Relaxed structures: P6422 TaSi2(10-10) on Im-3m Ta(110)

1 cell of TaSi2(10-10) on 4 of Ta(110), with [1-210] along [1-10]; the film is strained by +0.5% and −2.3% in the plane and +0.4% along its normal. The learned potential PET-MAD placed the film on the substrate, for up to three pairs of terminations. DFT then relaxed up to 6 Å on each side of the interface, with the rest of the substrate held and the rest of the film rigid, and the same atoms of each slab alone.

The interface (18 Si and 29 Ta atoms), relaxed in r2SCAN+rVV10:
47
Lattice="-3.8036 2.6896 0 -3.8036 -5.3791 0 0 0 35.84" pbc="T T F"
Ta -4.754 -2.692 6.87
Ta -5.705 -0.003 6.87
Ta -2.852 -0.003 6.87
Ta -3.803 2.687 6.87
Ta -6.656 -1.346 9.075
Ta -3.803 -1.346 9.075
Ta -4.754 1.344 9.075
Ta -1.902 1.344 9.075
Ta -4.755 -2.69 11.439
Ta -1.902 -2.69 11.439
Ta -2.853 0 11.439
Ta 0 0 11.439
Ta -3.803 -1.345 13.739
Ta -1.901 1.344 13.698
Ta -2.838 -4.011 13.77
Ta -4.767 1.321 13.77
Ta -4.822 -2.609 15.943
Ta -2.781 -0.082 15.943
Ta -7.606 -2.69 16.044
Ta -5.703 -0.001 16.532
Si -3.966 -3.771 17.967
Si -3.636 1.081 17.967
Si -3.801 -1.345 18.088
Ta -5.967 -2.456 19.059
Ta -1.635 -0.234 19.059
Si -5.703 0 19.814
Si -4.067 -3.847 20.49
Si -3.534 1.157 20.489
Ta -3.801 -1.345 21.109
Si -6.051 -2.435 21.786
Si -1.551 -0.254 21.786
Si -5.703 0 22.438
Ta -4.125 -3.822 23.204
Ta -3.477 1.131 23.202
Si -3.801 -1.343 23.961
Si -5.98 -2.496 24.609
Si -1.625 -0.193 24.611
Ta -5.704 0 25.23
Si -4.147 -3.787 25.929
Si -3.455 1.093 25.932
Si -3.799 -1.346 26.502
Ta -6.016 -2.47 27.31
Ta -1.585 -0.218 27.314
Si -5.702 -0.002 28.081
Si -4.206 -3.798 28.776
Si -3.385 1.116 28.787
Ta -3.799 -1.34 29.102

The strained slab of P6422 TaSi2(10-10) alone (18 Si and 9 Ta atoms), relaxed in r2SCAN+rVV10:
27
Lattice="-3.8036 2.6896 0 -3.8036 -5.3791 0 0 0 25.6" pbc="T T F"
Si -3.866 -3.687 7.136
Si -3.728 0.998 7.136
Si -3.798 -1.343 7.678
Ta -5.989 -2.515 8.349
Ta -1.606 -0.175 8.35
Si -5.7 0 9.036
Si -4.053 -3.833 9.742
Si -3.543 1.143 9.741
Ta -3.799 -1.345 10.455
Si -6.056 -2.437 11.052
Si -1.542 -0.251 11.052
Si -5.701 0 11.728
Ta -4.124 -3.821 12.492
Ta -3.475 1.132 12.49
Si -3.799 -1.343 13.249
Si -5.978 -2.496 13.897
Si -1.623 -0.193 13.899
Ta -5.703 0 14.518
Si -4.145 -3.786 15.217
Si -3.454 1.093 15.22
Si -3.797 -1.345 15.79
Ta -6.015 -2.47 16.598
Ta -1.584 -0.218 16.602
Si -5.701 -0.001 17.369
Si -4.204 -3.797 18.064
Si -3.383 1.117 18.074
Ta -3.798 -1.339 18.389

The interface (18 Si and 29 Ta atoms), relaxed in r2SCAN+rVV10:
47
Lattice="-3.8036 2.6896 0 -3.8036 -5.3791 0 0 0 35.84" pbc="T T F"
Ta -4.754 -2.692 6.759
Ta -5.705 -0.003 6.759
Ta -2.852 -0.003 6.759
Ta -3.803 2.687 6.759
Ta -6.656 -1.346 8.964
Ta -3.803 -1.346 8.964
Ta -4.754 1.344 8.964
Ta -1.902 1.344 8.964
Ta -4.755 -2.69 11.329
Ta -1.902 -2.69 11.329
Ta -2.853 0 11.329
Ta 0 0 11.329
Ta -6.606 -1.296 13.577
Ta -4.78 1.282 13.601
Ta -5.694 -4.04 13.671
Ta -3.795 -1.34 13.703
Ta -3.834 2.645 15.602
Ta -1.91 -2.701 16.01
Ta -4.676 -2.671 16.104
Ta -2.887 -0.003 16.217
Si -0.911 -1.08 17.791
Ta -6.766 -1.932 17.916
Si -4.442 -0.817 18.246
Si -4.763 -3.165 18.977
Ta -2.503 -2.074 19.652
Ta -3.132 1.014 19.77
Si -6.64 -1.86 20.555
Si -4.476 -0.716 21.142
Si -1.197 -0.337 21.091
Ta -4.748 -3.214 21.821
Si -2.476 -2.107 22.423
Si -3.203 1.065 22.446
Si -6.651 -1.865 23.138
Ta -4.424 -0.735 23.876
Ta -1.268 -0.309 23.878
Si -4.746 -3.21 24.639
Si -2.571 -2.083 25.266
Si -3.122 1.039 25.265
Ta -6.651 -1.867 25.911
Si -4.36 -0.784 26.545
Si -1.332 -0.264 26.544
Si -4.747 -3.213 27.338
Ta -2.473 -2.117 27.969
Ta -3.222 1.07 27.969
Si -6.648 -1.871 28.683
Si -4.419 -1.016 29.157
Si -1.275 -0.026 29.153

The strained slab of P6422 TaSi2(10-10) alone (18 Si and 9 Ta atoms), relaxed in r2SCAN+rVV10:
27
Lattice="-3.8036 2.6896 0 -3.8036 -5.3791 0 0 0 25.6" pbc="T T F"
Ta -6.615 -1.886 7.146
Si -4.481 -0.692 7.496
Si -1.143 -0.387 7.492
Si -4.711 -3.226 8.197
Ta -2.508 -2.09 8.956
Ta -3.113 1.021 8.956
Si -6.614 -1.88 9.763
Si -4.454 -0.734 10.338
Si -1.167 -0.337 10.338
Ta -4.713 -3.225 11.045
Si -2.448 -2.118 11.663
Si -3.174 1.047 11.663
Si -6.615 -1.88 12.366
Ta -4.388 -0.749 13.104
Ta -1.233 -0.322 13.106
Si -4.711 -3.224 13.866
Si -2.536 -2.096 14.494
Si -3.087 1.025 14.493
Ta -6.616 -1.881 15.139
Si -4.325 -0.797 15.773
Si -1.297 -0.278 15.771
Si -4.712 -3.227 16.566
Ta -2.438 -2.131 17.197
Ta -3.187 1.056 17.196
Si -6.612 -1.884 17.91
Si -4.384 -1.029 18.384
Si -1.24 -0.039 18.38
